Relaxed surfaces of KAg2Au3 (P6/mmm)

Miller indices refer to the conventional cell with roughly a = 5.6 Å, c = 4.6 Å. A slab's termination, or an adsorbate's site, needn't be the most stable one. Unless it was free, the lattice is the bulk crystal's, which may come from another functional.

A (10-10) slab with NH3 added as an adsorbate (Ag8Au12H3K4N), relaxed in RPBE with the first 12 atoms held:
28
Lattice="4.6701 5.8585 0 -4.6701 5.8585 0 0 0 24.0161" pbc="T T F"
Ag 0 2.929 6.641
Ag 0 8.788 6.641
Au -2.335 4.343 7.443
Au 2.335 4.343 7.443
Au -2.335 7.374 7.443
Au 2.335 7.374 7.443
Ag 0 0 8.005
Ag 0 5.859 8.005
K 0 2.929 9.912
Au -2.335 5.859 9.912
Au 2.335 5.859 9.912
K 0 8.788 9.912
Ag 0.001 5.852 11.734
Ag -4.669 5.859 11.792
Au 2.322 7.326 12.45
Au -2.327 4.39 12.455
Au 2.33 4.39 12.455
Au -2.319 7.326 12.451
Ag 0.002 2.912 13.289
Ag 0.002 8.82 13.323
Au -2.342 8.763 15.014
Au 2.349 8.761 15.012
K 0.002 5.836 15.279
K 0.005 0.096 15.465
H -0.799 9.581 17.616
H 0.829 9.585 17.619
N 0.013 10.154 17.873
H 0.011 10.226 18.894

A (10-10) slab with NH3 added as an adsorbate (Ag8Au12H3K4N), relaxed in RPBE with the first 12 atoms held:
28
Lattice="4.6701 5.8585 0 -4.6701 5.8585 0 0 0 24.0161" pbc="T T F"
K 0 0 6.245
K 0 5.859 6.245
Au -2.335 2.929 6.517
Au 2.335 2.929 6.517
Ag 0 2.929 8.223
Ag 0 8.788 8.223
Au -2.335 4.394 9.067
Au 2.335 4.394 9.067
Au -2.335 7.323 9.067
Au 2.335 7.323 9.067
Ag 0 0 9.912
Ag 0 5.859 9.912
K -0.001 8.783 11.624
K 0 2.932 11.672
Au -2.335 5.858 11.652
Au 2.334 5.856 11.651
Ag 0 11.711 13.543
Ag 0 5.847 13.578
Au -2.328 4.343 14.121
Au 2.328 4.343 14.124
Au -2.337 7.38 14.105
Au 2.337 7.38 14.102
Ag 0 8.791 14.88
Ag 0 2.947 15.057
H -0.691 1.384 17.498
N -0.031 2.163 17.46
H 0.887 1.798 17.718
H -0.31 2.837 18.175
